Relaxed structures from a DFT study of gaseous Mo(NtBu)H2; name: (tert-butylimido)dihydridomolybdenum

They can include metastable forms and fragments. An ion may have rearranged or come apart. Learned potentials proposed many of the starting structures.

The neutral form of Mo(NtBu)H2 (4 C, 11 H, 1 Mo and 1 N atoms, triplet), relaxed in ωB97X-D3(BJ):
17
pbc="F F F"
Mo 0.69 -2.644 0.681
C 1.098 1.192 0.311
C -0.086 0.298 -0.08
C -1.346 0.689 0.702
C -0.339 0.357 -1.591
N 0.267 -1.065 0.268
H 0.874 2.241 0.065
H 1.295 1.12 1.391
H 2.006 0.889 -0.232
H -2.181 0.018 0.447
H -1.641 1.722 0.458
H -1.164 0.618 1.785
H 0.563 0.054 -2.144
H -1.161 -0.318 -1.871
H -0.611 1.382 -1.891
H 0.053 -3.13 2.256
H 1.684 -3.422 -0.555

The cation of Mo(NtBu)H2 (4 C, 11 H, 1 Mo and 1 N atoms, charge +1, doublet), relaxed in ωB97X-D3(BJ):
17
pbc="F F F"
Mo 1.06 -2.596 0.517
C 1.041 1.27 0.437
C 0.037 0.263 -0.136
C -1.318 0.331 0.578
C -0.105 0.387 -1.657
N 0.578 -1.071 0.132
H 0.66 2.286 0.26
H 1.164 1.133 1.521
H 2.021 1.181 -0.056
H -2.009 -0.431 0.188
H -1.759 1.324 0.4
H -1.202 0.191 1.662
H 0.871 0.294 -2.157
H -0.792 -0.375 -2.054
H -0.517 1.379 -1.893
H 0.706 -2.351 2.123
H -0.435 -3.215 0.136

The anion of Mo(NtBu)H2 (4 C, 11 H, 1 Mo and 1 N atoms, charge -1, quartet), relaxed in ωB97X-D3(BJ):
17
pbc="F F F"
Mo 0.688 -2.578 0.707
C 1.008 0.789 0.441
C -0.269 0.177 -0.163
C -1.503 0.788 0.526
C -0.32 0.487 -1.67
N -0.285 -1.258 0.025
H 1.04 1.887 0.309
H 1.059 0.56 1.517
H 1.897 0.348 -0.039
H -2.421 0.336 0.116
H -1.552 1.884 0.384
H -1.471 0.568 1.605
H 0.561 0.052 -2.168
H -1.219 0.03 -2.115
H -0.341 1.576 -1.865
H 0.883 -2.649 2.503
H 2.245 -2.996 -0.112
